Relaxed crystal structures

Li2Nd2Ge3 (Cmcm), relaxed in r2SCAN:
{"group": "Cmcm", "cell": {"a": 4.441, "b": 18.712, "c": 6.931}, "sites": [["Li", "8f", 0, 0.1908, 0.0614], ["Nd", "4c", 0, 0.3418, 0.25], ["Nd", "4c", 0, 0.5525, 0.25], ["Ge", "4c", 0, 0.7201, 0.25], ["Ge", "8f", 0, 0.0614, 0.5685]]}

CaCoGe (P4/nmm), no spin, relaxed in r2SCAN:
{"group": "P4/nmm", "origin": 2, "cell": {"a": 4.022, "c": 6.926}, "sites": [["Ca", "2c", 0.25, 0.25, 0.6808], ["Co", "2a", 0.75, 0.25, 0], ["Ge", "2c", 0.25, 0.25, 0.1829]]}

LaRhGe (P4/nmm), no spin, relaxed in r2SCAN:
{"group": "P4/nmm", "origin": 2, "cell": {"a": 4.23, "c": 7.391}, "sites": [["La", "2c", 0.25, 0.25, 0.6885], ["Rh", "2a", 0.75, 0.25, 0], ["Ge", "2c", 0.25, 0.25, 0.1913]]}

Ca2NiPdGe2 (P-4m2), relaxed in r2SCAN:
{"group": "P-4m2", "cell": {"a": 4.266, "c": 6.661}, "sites": [["Ca", "2g", 0, 0.5, 0.6779], ["Ni", "1a", 0, 0, 0], ["Pd", "1b", 0.5, 0.5, 0], ["Ge", "2g", 0, 0.5, 0.195]]}

CaLaRu2Ge2 (Pmma), relaxed in r2SCAN:
{"group": "Pmma", "cell": {"a": 6.129, "b": 6.121, "c": 6.869}, "sites": [["La", "2e", 0.25, 0, 0.3066], ["Ca", "2f", 0.25, 0.5, 0.6869], ["Ru", "4g", 0, 0.2539, 0], ["Ge", "2f", 0.25, 0.5, 0.1858], ["Ge", "2e", 0.25, 0, 0.8182]]}

CaAcRu2Ge2 (Pmma), no spin, relaxed in r2SCAN:
{"group": "Pmma", "cell": {"a": 6.16, "b": 6.15, "c": 7.125}, "sites": [["Ac", "2e", 0.25, 0, 0.3138], ["Ca", "2f", 0.25, 0.5, 0.6986], ["Ru", "4g", 0, 0.2535, 0], ["Ge", "2f", 0.25, 0.5, 0.1754], ["Ge", "2e", 0.25, 0, 0.8271]]}

AcNiGe (P4/nmm), relaxed in PBEsol:
{"group": "P4/nmm", "origin": 2, "cell": {"a": 4.287, "c": 7.11}, "sites": [["Ac", "2c", 0.25, 0.25, 0.6889], ["Ni", "2a", 0.75, 0.25, 0], ["Ge", "2c", 0.25, 0.25, 0.1656]]}

CaNiGe (P21/c), relaxed in r2SCAN:
{"group": "P2_1/c", "cell": {"a": 5.987, "b": 5.949, "c": 7.44, "beta": 119.49}, "sites": [["Ca", "4e", 0.2002, 0.1407, 0.3915], ["Ni", "4e", 0.387, 0.5954, 0.322], ["Ge", "4e", 0.2611, 0.6421, 0.5669]]}

LaRuGe (Pnma), relaxed in r2SCAN:
{"group": "Pnma", "cell": {"a": 7.517, "b": 4.661, "c": 6.956}, "sites": [["La", "4c", -0.0316, 0.25, 0.6779], ["Ru", "4c", 0.1426, 0.25, 0.0667], ["Ge", "4c", 0.3126, 0.25, 0.3874]]}

LaRuGe (P21/c), relaxed in r2SCAN:
{"group": "P2_1/c", "cell": {"a": 6.193, "b": 5.915, "c": 7.754, "beta": 113.39}, "sites": [["La", "4e", 0.2135, 0.1511, 0.389], ["Ru", "4e", 0.4095, 0.5915, 0.3016], ["Ge", "4e", 0.2411, 0.6519, 0.5359]]}

LaRuGe (I4/mmm), relaxed in r2SCAN:
{"group": "I4/mmm", "cell": {"a": 4.334, "c": 14.322}, "sites": [["La", "4e", 0, 0, 0.1446], ["Ru", "4c", 0, 0.5, 0], ["Ge", "4e", 0, 0, 0.3998]]}
